Relaxed structures from a DFT study of Mg in place of Al at the 180° domain wall on (21-30) in wurtzite AlN

They can include metastable forms and reference structures, such as a clean host or a free molecule. Learned potentials proposed many of the starting structures, and made any amorphous part.

The defect with the wall at one place (Al107MgN108, charge -1), relaxed in r2SCAN+rVV10:
216
Lattice="9.6921 0 0 0 8.5401 0 0 3.0522 28.6031" pbc="T T T"
N 2.542 0.248 0.383
N 7.388 0.248 0.382
Al 4.474 0.259 0.39
Al 9.32 0.259 0.39
N 0.119 2.068 0.734
Al 2.051 2.056 0.74
N 4.965 2.068 0.735
Al 6.897 2.056 0.74
N 2.54 5.746 1.44
N 7.386 5.746 1.44
Al 9.32 5.748 1.45
Al 4.475 5.748 1.451
N 0.132 7.57 1.778
Al 2.032 7.565 1.774
N 4.978 7.57 1.778
Al 6.878 7.565 1.774
N 2.553 2.692 2.481
Al 4.455 2.69 2.481
N 7.399 2.692 2.481
Al 9.301 2.69 2.479
N 0.13 4.516 2.829
Al 2.034 4.521 2.831
N 4.976 4.516 2.831
Al 6.879 4.521 2.831
N 2.551 8.181 3.533
Al 4.455 8.182 3.544
N 7.397 8.181 3.533
Al 9.301 8.182 3.543
N 0.128 1.47 3.883
Al 2.033 1.469 3.894
N 4.974 1.47 3.885
Al 6.879 1.469 3.894
N 2.551 5.13 4.587
Al 4.456 5.128 4.598
N 7.396 5.13 4.587
Al 9.302 5.129 4.594
N 0.128 6.958 4.937
Al 2.034 6.96 4.947
N 4.974 6.958 4.939
Al 6.88 6.96 4.947
N 2.551 2.08 5.644
N 7.396 2.08 5.644
Al 4.456 2.079 5.653
Al 9.303 2.079 5.651
N 0.128 3.908 5.985
Al 2.034 3.91 6.003
N 4.974 3.908 5.993
Al 6.879 3.91 6.003
N 2.551 7.57 6.698
Al 4.456 7.569 6.71
N 7.396 7.57 6.698
Al 9.303 7.568 6.708
N 0.127 0.857 7.045
Al 2.033 0.859 7.062
N 4.973 0.858 7.051
Al 6.88 0.859 7.063
N 2.553 4.52 7.749
N 7.394 4.52 7.749
Al 4.457 4.518 7.765
Al 9.3 4.519 7.753
N 0.127 6.344 8.098
Al 2.033 6.347 8.117
N 4.973 6.348 8.105
Al 6.879 6.348 8.118
N 2.549 1.469 8.811
Al 4.455 1.469 8.825
N 7.397 1.468 8.81
Al 9.305 1.468 8.82
N 0.125 3.304 9.131
Al 2.029 3.303 9.171
N 4.975 3.298 9.157
Al 6.88 3.299 9.174
N 2.552 6.956 9.863
Al 4.457 6.957 9.881
N 7.395 6.956 9.864
Al 9.301 6.95 9.875
N 0.125 8.768 10.198
Al 2.029 8.784 10.232
N 4.975 8.786 10.216
Al 6.88 8.787 10.231
N 2.561 3.92 10.91
Al 4.458 3.911 10.932
N 7.389 3.91 10.918
Al 9.303 3.897 10.918
N 0.123 5.74 11.277
Al 2.029 5.737 11.288
N 4.979 5.742 11.279
Al 6.885 5.737 11.29
N 2.561 9.384 11.979
Al 4.458 9.398 11.992
N 7.387 9.395 11.979
Al 9.302 9.41 11.969
N 0.159 2.646 12.189
Al 2.021 2.682 12.318
N 4.955 2.687 12.324
Al 6.871 2.693 12.354
N 7.39 6.348 13.043
N 2.559 6.355 13.032
Al 4.457 6.357 13.048
Al 9.304 6.371 13.064
N 0.12 8.207 13.391
Al 2.023 8.177 13.394
N 4.978 8.184 13.402
Al 6.883 8.177 13.397
N 2.532 3.297 14.103
Al 4.464 3.298 14.112
N 7.276 3.296 14.102
Mg 9.35 3.298 14.109
Al 2.02 5.149 14.467
N 4.957 5.144 14.461
Al 6.871 5.109 14.457
N 0.159 5.277 14.487
N 2.558 8.766 15.162
Al 4.452 8.79 15.172
N 7.392 8.777 15.165
Al 9.301 8.788 15.193
Al 2.032 2.052 15.507
N 4.939 2.064 15.52
Al 6.891 2.073 15.482
N 0.141 1.978 15.624
N 7.374 5.741 16.219
N 2.556 5.752 16.228
Al 4.478 5.768 16.207
Al 9.315 5.772 16.204
N 0.107 7.563 16.603
Al 2.037 7.553 16.556
N 4.969 7.574 16.575
Al 6.899 7.554 16.553
Al 5.054 2.696 17.335
N 6.984 2.681 17.341
Al 0.232 2.68 17.354
N 2.174 2.696 17.359
Al 2.65 4.5 17.686
N 4.582 4.512 17.695
Al 7.489 4.486 17.678
N 9.418 4.501 17.696
Al 0.217 8.195 18.404
N 2.154 8.19 18.403
Al 5.067 8.189 18.396
N 7 8.184 18.401
Al 2.666 10.007 18.726
N 4.565 10.007 18.748
Al 7.507 10.005 18.72
N 9.406 10.01 18.77
Al 0.237 5.13 19.422
N 2.141 5.136 19.445
Al 5.088 5.131 19.425
N 6.989 5.131 19.443
Al 2.66 6.963 19.776
N 4.564 6.957 19.795
Al 7.509 6.96 19.776
N 9.411 6.956 19.801
Al 0.239 10.623 20.501
N 2.144 10.623 20.506
Al 5.085 10.623 20.492
N 6.987 10.622 20.502
Al 2.66 3.912 20.839
N 4.566 3.912 20.849
Al 7.508 3.91 20.839
N 9.413 3.913 20.854
Al 0.238 7.569 21.547
Al 5.084 7.569 21.544
N 2.143 7.571 21.555
N 6.989 7.57 21.553
Al 2.66 9.401 21.896
N 4.566 9.399 21.907
Al 7.505 9.4 21.894
N 9.412 9.398 21.913
Al 0.237 4.521 22.6
N 2.143 4.522 22.61
Al 5.083 4.52 22.599
N 6.988 4.521 22.609
N 4.566 6.349 22.96
N 9.411 6.349 22.962
Al 2.66 6.351 22.951
Al 7.506 6.35 22.951
Al 0.236 10.01 23.661
N 2.143 10.011 23.667
Al 5.082 10.01 23.658
N 6.988 10.011 23.665
Al 2.66 3.301 24.006
N 4.566 3.3 24.015
Al 7.507 3.301 24.005
N 9.412 3.3 24.016
Al 0.237 6.96 24.712
N 2.143 6.96 24.719
Al 5.083 6.96 24.711
N 6.988 6.959 24.718
Al 2.661 8.788 25.062
N 4.566 8.788 25.071
Al 7.507 8.788 25.061
N 9.411 8.788 25.073
Al 0.237 3.908 25.773
N 2.14 3.913 25.772
Al 5.083 3.908 25.772
N 6.986 3.913 25.771
Al 2.661 5.739 26.124
N 4.563 5.737 26.123
Al 7.507 5.739 26.124
N 9.409 5.737 26.123
Al 0.238 9.405 26.831
N 2.139 9.4 26.826
Al 5.084 9.405 26.83
N 6.984 9.4 26.825
Al 2.642 11.221 27.153
N 4.576 11.224 27.163
Al 7.487 11.222 27.153
N 9.422 11.224 27.163
Al 0.219 6.374 27.865
N 2.152 6.361 27.869
Al 5.065 6.373 27.864
N 6.997 6.361 27.869
Al 2.642 8.17 28.215
N 4.574 8.181 28.221
Al 7.488 8.17 28.214
N 9.42 8.181 28.221

The defect with the wall at one place (Al107MgN108, charge -1), relaxed in r2SCAN+rVV10:
216
Lattice="9.6921 0 0 0 8.5401 0 0 3.0522 28.6031" pbc="T T T"
N 2.542 0.248 0.383
N 7.388 0.248 0.383
Al 4.474 0.259 0.39
Al 9.32 0.259 0.39
N 0.118 2.068 0.734
Al 2.05 2.056 0.739
N 4.964 2.068 0.734
Al 6.896 2.056 0.739
N 2.54 5.746 1.44
N 7.386 5.746 1.44
Al 9.32 5.748 1.45
Al 4.474 5.748 1.451
N 0.131 7.57 1.778
Al 2.032 7.565 1.774
N 4.977 7.57 1.778
Al 6.878 7.565 1.774
N 2.553 2.692 2.481
Al 4.455 2.69 2.481
N 7.399 2.692 2.481
Al 9.301 2.69 2.479
N 0.13 4.516 2.829
Al 2.034 4.521 2.831
N 4.976 4.516 2.831
Al 6.879 4.521 2.831
N 2.551 8.181 3.533
Al 4.456 8.182 3.544
N 7.397 8.181 3.533
Al 9.302 8.182 3.543
N 0.128 1.47 3.883
Al 2.034 1.469 3.894
N 4.974 1.47 3.885
Al 6.88 1.469 3.894
N 2.552 5.13 4.587
Al 4.456 5.128 4.598
N 7.397 5.13 4.587
Al 9.302 5.129 4.595
N 0.128 6.958 4.937
Al 2.035 6.96 4.947
N 4.974 6.958 4.94
Al 6.881 6.96 4.948
N 2.552 2.08 5.644
N 7.397 2.08 5.644
Al 4.457 2.079 5.654
Al 9.303 2.079 5.651
N 0.129 3.909 5.985
Al 2.034 3.91 6.003
N 4.974 3.908 5.993
Al 6.879 3.91 6.003
N 2.552 7.57 6.698
Al 4.457 7.569 6.711
N 7.397 7.57 6.698
Al 9.304 7.569 6.709
N 0.129 0.857 7.045
Al 2.034 0.859 7.063
N 4.974 0.858 7.051
Al 6.881 0.859 7.063
N 2.554 4.52 7.749
N 7.395 4.52 7.75
Al 4.458 4.518 7.765
Al 9.302 4.519 7.753
N 0.129 6.344 8.099
Al 2.035 6.347 8.117
N 4.975 6.348 8.106
Al 6.88 6.348 8.118
N 2.551 1.47 8.811
Al 4.457 1.469 8.825
N 7.399 1.469 8.81
Al 9.307 1.468 8.82
N 0.127 3.304 9.131
Al 2.031 3.303 9.172
N 4.977 3.298 9.157
Al 6.882 3.3 9.175
N 2.554 6.957 9.863
Al 4.459 6.957 9.881
N 7.397 6.956 9.864
Al 9.303 6.95 9.876
N 0.127 8.769 10.198
Al 2.031 8.784 10.232
N 4.977 8.786 10.216
Al 6.883 8.787 10.231
N 2.563 3.92 10.911
Al 4.46 3.912 10.932
N 7.391 3.911 10.919
Al 9.305 3.897 10.918
N 0.126 5.741 11.278
Al 2.032 5.738 11.288
N 4.981 5.742 11.28
Al 6.888 5.737 11.291
N 2.564 9.384 11.978
Al 4.461 9.397 11.991
N 7.39 9.396 11.979
Al 9.305 9.41 11.968
N 0.161 2.645 12.189
Al 2.025 2.682 12.321
N 4.957 2.686 12.322
Al 6.874 2.693 12.357
N 2.562 6.357 13.033
N 7.393 6.351 13.044
Al 4.46 6.357 13.052
Al 9.308 6.371 13.068
N 0.123 8.21 13.392
Al 2.027 8.181 13.396
N 4.982 8.185 13.401
Al 6.888 8.181 13.399
N 2.534 3.293 14.105
Al 4.469 3.3 14.106
N 7.275 3.293 14.106
Mg 9.355 3.296 14.105
Al 2.023 5.147 14.459
N 4.956 5.146 14.465
Al 6.874 5.11 14.451
N 0.16 5.278 14.491
N 2.561 8.769 15.163
Al 4.457 8.782 15.171
N 7.395 8.783 15.166
Al 9.307 8.784 15.193
Al 2.023 2.06 15.538
N 4.959 2.065 15.532
Al 6.873 2.082 15.507
N 0.164 1.979 15.643
N 2.565 5.738 16.242
Al 4.457 5.746 16.231
N 7.394 5.733 16.227
Al 9.302 5.753 16.223
Al 6.901 7.555 16.548
N 0.107 7.557 16.599
Al 2.038 7.554 16.552
N 4.968 7.564 16.571
N 2.56 2.704 17.288
Al 4.481 2.712 17.266
N 7.377 2.689 17.282
Al 9.32 2.689 17.276
N 0.113 4.512 17.633
Al 2.045 4.505 17.609
N 4.974 4.521 17.63
Al 6.905 4.503 17.608
Al 0.216 8.198 18.398
N 2.151 8.184 18.399
Al 5.066 8.189 18.39
N 6.995 8.175 18.399
Al 2.646 9.991 18.743
Al 7.481 9.985 18.748
N 4.578 9.996 18.756
N 9.407 9.995 18.783
Al 0.215 5.137 19.449
Al 5.067 5.138 19.448
N 2.15 5.137 19.457
N 7.001 5.135 19.458
Al 2.659 6.956 19.773
N 4.56 6.959 19.794
Al 7.508 6.954 19.775
N 9.408 6.96 19.801
Al 0.235 10.621 20.493
N 2.14 10.624 20.503
Al 5.081 10.621 20.486
N 6.981 10.623 20.506
Al 2.657 3.914 20.832
N 4.561 3.909 20.849
Al 7.505 3.911 20.835
N 9.408 3.908 20.855
Al 0.236 7.573 21.547
Al 5.082 7.573 21.544
N 2.141 7.572 21.553
N 6.986 7.572 21.553
Al 2.658 9.4 21.897
N 4.563 9.4 21.907
Al 7.504 9.4 21.898
N 9.409 9.4 21.914
Al 0.236 4.52 22.602
N 2.141 4.521 22.608
Al 5.081 4.519 22.6
N 6.986 4.52 22.609
Al 2.657 6.351 22.949
Al 7.503 6.35 22.949
N 4.563 6.349 22.958
N 9.409 6.349 22.961
Al 0.234 10.01 23.661
N 2.141 10.012 23.666
Al 5.08 10.01 23.658
N 6.986 10.011 23.667
Al 2.658 3.302 24.005
N 4.563 3.3 24.015
Al 7.504 3.301 24.005
N 9.409 3.301 24.016
Al 0.235 6.96 24.711
N 2.141 6.959 24.718
Al 5.081 6.96 24.71
N 6.986 6.959 24.718
Al 2.659 8.787 25.061
N 4.564 8.788 25.071
Al 7.505 8.787 25.061
N 9.41 8.788 25.072
Al 0.235 3.908 25.773
N 2.138 3.913 25.771
Al 5.081 3.908 25.772
N 6.984 3.913 25.772
Al 2.66 5.739 26.123
N 4.562 5.737 26.122
Al 7.505 5.739 26.123
N 9.408 5.737 26.123
Al 0.237 9.405 26.831
N 2.137 9.4 26.825
Al 5.083 9.405 26.83
N 6.983 9.4 26.826
Al 2.641 11.221 27.153
N 4.575 11.224 27.163
Al 7.486 11.222 27.153
N 9.421 11.224 27.163
Al 0.218 6.374 27.864
N 2.151 6.362 27.869
Al 5.064 6.373 27.864
N 6.996 6.361 27.869
Al 2.641 8.17 28.215
N 4.573 8.181 28.221
Al 7.487 8.17 28.214
N 9.419 8.181 28.221
